Relaxed point defects in Sb4Se3S3 (P21/m)

Each is one defect in a periodic cell, named by the atoms that it adds and removes. Nearby atoms may have rearranged, and its site needn't be the most stable one. Unless it was free, the lattice is the bulk crystal's, which may come from another functional.

One Se vacancy (S18Sb24Se17), relaxed in r2SCAN+rVV10:
59
Lattice="11.3658 0 0.0043 0 11.7383 0 11.153 11.7383 11.8781" pbc="T T T"
Sb 9.399 4.888 0.369
Sb 9.399 8.807 0.369
S 4.29 0.978 0.531
S 4.066 4.893 0.498
S 4.066 8.802 0.498
S 10.647 6.847 1.403
S 10.52 2.85 1.485
S 10.52 10.844 1.485
Sb 6.102 2.534 1.67
Sb 6.102 11.161 1.67
Sb 6.217 6.847 1.797
Se 7.88 4.853 2.53
Se 7.88 8.842 2.53
Se 13.374 6.847 3.412
Se 13.359 10.755 3.389
Se 13.359 14.678 3.389
Sb 11.555 4.906 4.223
Sb 11.555 8.789 4.223
Sb 11.566 12.717 4.234
Se 4.943 4.89 4.363
Se 4.943 8.805 4.363
Se 4.932 12.717 4.364
S 9.837 10.747 5.441
S 9.837 14.686 5.441
S 9.845 6.847 5.456
Sb 14.919 10.745 5.541
Sb 14.919 14.688 5.541
Sb 14.975 6.847 5.564
Sb 7.569 8.8 6.322
Sb 7.549 12.717 6.283
Sb 7.569 16.633 6.322
S 12.642 8.809 6.436
S 12.659 12.717 6.445
S 12.642 16.624 6.436
Se 17.54 10.77 7.477
Se 17.54 14.663 7.477
Se 17.547 18.586 7.499
Sb 10.938 10.751 7.651
Sb 10.938 14.682 7.651
Sb 10.941 18.586 7.667
Se 9.106 12.717 8.428
Se 9.122 8.802 8.487
Se 9.122 16.631 8.487
Se 14.567 18.586 9.33
Se 14.609 10.814 9.377
Se 14.609 14.619 9.377
Sb 16.586 12.717 10.136
Sb 16.388 16.62 10.213
Sb 16.388 20.551 10.213
S 11.798 12.717 10.492
S 11.811 16.602 10.549
S 11.811 20.57 10.549
S 18.16 14.652 11.289
S 18.16 22.52 11.289
S 18.182 18.586 11.356
Sb 13.199 14.832 11.584
Sb 13.2 18.586 11.594
Sb 13.199 22.34 11.584
Sb 21.03 12.717 11.843
